Relaxed structures: C2/c BiVO4(010) on P21/c TaON(100)

1 cell of BiVO4(010) on 1 of TaON(100), with [001] along [010]; the film is strained by +1.1% and −1.6% in the plane and +0.6% along its normal. The learned potential PET-MAD placed the film on the substrate, for up to three pairs of terminations. DFT then relaxed up to 6 Å on each side of the interface, with the rest of the substrate held and the rest of the film rigid, and the same atoms of each slab alone.

The interface (8 Bi, 16 N, 48 O, 16 Ta and 8 V atoms), relaxed in r2SCAN+rVV10:
96
Lattice="5.0313 0 0 0 5.1739 0 0 0 56" pbc="T T F"
O 1.169 0.209 7.037
O 1.349 2.797 7.036
Ta 2.157 1.401 8.179
Ta 0.357 3.987 8.182
N 3.767 0.172 8.77
N 3.779 2.757 8.772
N 1.295 0.059 9.524
N 1.22 2.645 9.525
Ta 4.754 1.399 10.139
Ta 2.793 3.986 10.137
O 3.395 2.288 11.265
O 4.152 4.875 11.264
O 0.858 1.373 11.917
O 1.659 3.96 11.916
Ta 2.291 2.242 13.021
Ta 0.225 4.829 13.021
N 3.742 0.995 13.752
N 3.805 3.582 13.752
N 1.29 0.886 14.312
N 1.226 3.473 14.312
Ta 4.807 2.226 15.043
Ta 2.74 4.813 15.043
O 4.168 0.496 16.167
O 3.379 3.083 16.167
O 0.864 2.208 16.785
O 1.652 4.795 16.785
Ta 0.225 0.478 17.909
Ta 2.291 3.065 17.909
N 3.742 1.818 18.64
N 3.805 4.405 18.64
N 1.29 1.709 19.2
N 1.226 4.296 19.2
Ta 2.74 0.463 19.931
Ta 4.807 3.049 19.931
O 3.375 3.905 21.048
O 4.169 1.317 21.05
O 1.643 0.439 21.676
O 0.867 3.025 21.677
Ta 0.233 1.295 22.799
Ta 2.277 3.893 22.798
N 3.803 0.045 23.486
N 3.742 2.639 23.487
N 1.3 2.54 24.112
N 1.212 5.123 24.111
Ta 2.782 1.308 24.788
Ta 4.775 3.859 24.809
O 4.206 2.107 25.87
O 3.371 4.762 25.872
O 0.705 4.14 26.697
O 1.942 1.611 26.824
V 1.467 3.009 27.73
Bi 3.99 0.537 27.798
O 2.786 3.786 28.538
O 0.28 2.425 28.804
O 2.752 1.238 29.738
O 0.246 4.966 29.77
Bi 4.021 3.128 30.649
V 1.48 0.556 30.691
O 0.762 1.861 31.575
O 2.18 4.472 31.606
O 3.288 1.795 32.658
O 4.692 4.478 32.654
V 3.985 0.547 33.59
Bi 1.467 3.138 33.606
O 0.231 1.266 34.521
O 2.702 4.999 34.517
O 2.705 2.414 35.528
O 0.235 3.852 35.521
Bi 1.472 0.546 36.437
V 3.986 3.134 36.455
O 4.692 1.893 37.392
O 3.287 4.387 37.383
O 2.177 1.891 38.473
O 0.772 4.382 38.476
Bi 3.983 0.551 39.424
V 1.469 3.134 39.408
O 0.186 2.412 40.335
O 2.747 3.853 40.339
O 2.75 1.265 41.339
O 0.189 5.001 41.346
V 1.471 0.547 42.274
Bi 3.988 3.133 42.255
O 0.771 1.8 43.201
O 2.176 4.48 43.21
O 3.316 1.791 44.326
O 4.661 4.48 44.325
V 3.985 0.547 45.258
Bi 1.469 3.134 45.281
O 0.242 1.313 46.172
O 2.694 4.952 46.171
O 2.679 2.297 47.116
O 0.262 3.965 47.115
Bi 1.473 0.542 47.977
V 3.983 3.135 48.02
O 4.721 1.994 48.967
O 3.237 4.289 48.952

The strained slab of C2/c BiVO4(010) alone (8 Bi, 32 O and 8 V atoms), relaxed in r2SCAN+rVV10:
48
Lattice="5.0313 0 0 0 5.1739 0 0 0 35.84" pbc="T T F"
O 2.139 1.985 6.874
O 0.671 4.289 6.954
Bi 4.056 0.487 7.899
V 1.47 3.116 7.852
O 2.829 3.922 8.717
O 0.21 2.263 8.797
O 2.783 1.277 9.717
O 0.192 4.923 9.692
V 1.48 0.534 10.617
Bi 3.996 3.101 10.593
O 2.143 4.458 11.542
O 0.799 1.77 11.555
O 3.288 1.774 12.676
O 4.692 4.456 12.672
V 3.985 0.525 13.608
Bi 1.467 3.116 13.623
O 0.231 1.245 14.538
O 2.702 4.978 14.534
O 2.705 2.392 15.545
O 0.235 3.83 15.539
Bi 1.473 0.524 16.454
V 3.987 3.113 16.473
O 4.692 1.872 17.41
O 3.287 4.366 17.4
O 2.177 1.869 18.49
O 0.772 4.361 18.494
Bi 3.983 0.529 19.442
V 1.469 3.112 19.426
O 0.186 2.39 20.353
O 2.747 3.832 20.357
O 2.751 1.243 21.357
O 0.189 4.979 21.363
V 1.471 0.526 22.291
Bi 3.988 3.111 22.273
O 0.771 1.779 23.219
O 2.177 4.459 23.228
O 3.316 1.77 24.344
O 4.662 4.458 24.343
V 3.985 0.525 25.276
Bi 1.469 3.113 25.299
O 0.242 1.292 26.19
O 2.694 4.93 26.189
O 2.679 2.276 27.134
O 0.263 3.943 27.133
Bi 1.473 0.52 27.995
V 3.984 3.113 28.037
O 4.721 1.972 28.984
O 3.237 4.268 28.97

The interface (8 Bi, 16 N, 48 O, 16 Ta and 8 V atoms), relaxed in r2SCAN+rVV10:
96
Lattice="5.0313 0 0 0 5.1739 0 0 0 56" pbc="T T F"
O 1.169 0.209 7.039
O 1.349 2.797 7.038
Ta 2.157 1.401 8.18
Ta 0.357 3.987 8.184
N 3.767 0.172 8.771
N 3.779 2.757 8.774
N 1.295 0.059 9.525
N 1.22 2.645 9.526
Ta 4.754 1.399 10.14
Ta 2.793 3.986 10.138
O 3.395 2.288 11.266
O 4.152 4.875 11.265
O 0.858 1.373 11.919
O 1.659 3.96 11.917
Ta 2.291 2.242 13.023
Ta 0.225 4.829 13.023
N 3.742 0.995 13.754
N 3.805 3.582 13.754
N 1.29 0.886 14.313
N 1.226 3.473 14.313
Ta 4.807 2.226 15.044
Ta 2.74 4.813 15.044
O 4.168 0.496 16.169
O 3.379 3.083 16.169
O 0.864 2.208 16.787
O 1.652 4.795 16.787
Ta 0.225 0.478 17.911
Ta 2.291 3.065 17.911
N 3.742 1.818 18.642
N 3.805 4.405 18.642
N 1.29 1.709 19.201
N 1.226 4.296 19.201
Ta 2.74 0.463 19.932
Ta 4.807 3.049 19.932
O 4.175 1.318 21.047
O 3.38 3.901 21.054
O 1.652 0.439 21.677
O 0.875 3.027 21.681
Ta 0.238 1.308 22.796
Ta 2.284 3.881 22.805
N 3.807 0.05 23.482
N 3.743 2.624 23.491
N 1.303 2.536 24.124
N 1.204 5.132 24.099
Ta 2.769 1.26 24.812
Ta 4.762 3.892 24.783
O 3.229 4.613 25.791
O 4.212 2.153 25.886
O 1.943 1.487 26.727
O 0.378 4.36 26.833
V 0.988 0.53 27.783
Bi 3.521 3.187 27.754
O 0.09 1.769 28.608
O 1.933 4.868 28.89
O 4.324 4.528 29.68
O 2.799 1.979 29.857
V 3.487 0.575 30.589
Bi 0.966 3.142 30.718
O 4.759 1.257 31.572
O 2.292 4.989 31.588
O 2.204 2.414 32.607
O 4.765 3.851 32.6
Bi 0.972 0.546 33.516
V 3.486 3.134 33.535
O 4.191 1.893 34.471
O 2.786 4.387 34.462
O 1.676 1.891 35.552
O 0.271 4.382 35.556
Bi 3.482 0.551 36.503
V 0.968 3.133 36.487
O 4.717 2.412 37.414
O 2.246 3.853 37.418
O 2.249 1.264 38.419
O 4.72 5.001 38.425
Bi 3.487 3.133 39.334
V 0.97 0.547 39.353
O 0.27 1.8 40.28
O 1.675 4.48 40.289
O 2.787 1.795 41.374
O 4.191 4.478 41.37
V 3.484 0.546 42.306
Bi 0.966 3.138 42.321
O 4.761 1.266 43.236
O 2.201 4.999 43.233
O 2.252 2.442 44.29
O 4.716 3.826 44.29
Bi 0.975 0.546 45.221
V 3.483 3.135 45.246
O 4.231 1.83 46.14
O 2.748 4.44 46.138
O 1.792 1.818 47.1
O 0.161 4.474 47.111
Bi 3.495 0.57 47.972
V 0.966 3.135 47.995
O 4.847 2.357 48.921
O 2.091 3.878 48.953

The strained slab of C2/c BiVO4(010) alone (8 Bi, 32 O and 8 V atoms), relaxed in r2SCAN+rVV10:
48
Lattice="5.0313 0 0 0 5.1739 0 0 0 35.84" pbc="T T F"
O 4.872 5.06 6.862
O 2.13 1.36 6.983
V 0.966 0.498 7.868
Bi 3.435 2.963 7.894
O 1.742 4.256 8.671
O 0.131 1.742 8.843
O 2.732 1.806 9.716
O 4.203 4.361 9.755
V 3.511 0.509 10.626
Bi 0.964 3.088 10.647
O 4.727 1.216 11.596
O 2.257 5.011 11.562
O 2.213 2.391 12.642
O 4.774 3.829 12.635
Bi 0.981 0.523 13.551
V 3.495 3.111 13.569
O 4.2 1.87 14.506
O 2.795 4.364 14.497
O 1.685 1.868 15.587
O 0.28 4.359 15.591
Bi 3.491 0.528 16.538
V 0.977 3.111 16.522
O 4.726 2.389 17.449
O 2.255 3.83 17.453
O 2.259 1.242 18.454
O 4.729 4.978 18.46
V 0.979 0.524 19.388
Bi 3.496 3.11 19.369
O 0.279 1.777 20.315
O 1.685 4.457 20.324
O 2.796 1.772 21.409
O 4.201 4.455 21.405
V 3.493 0.524 22.341
Bi 0.976 3.115 22.356
O 4.771 1.244 23.272
O 2.21 4.976 23.268
O 2.261 2.419 24.325
O 4.725 3.803 24.325
Bi 0.984 0.524 25.256
V 3.492 3.112 25.281
O 4.24 1.807 26.175
O 2.758 4.417 26.173
O 1.802 1.796 27.135
O 0.17 4.451 27.146
Bi 3.504 0.547 28.007
V 0.975 3.112 28.03
O 4.857 2.334 28.956
O 2.101 3.855 28.988
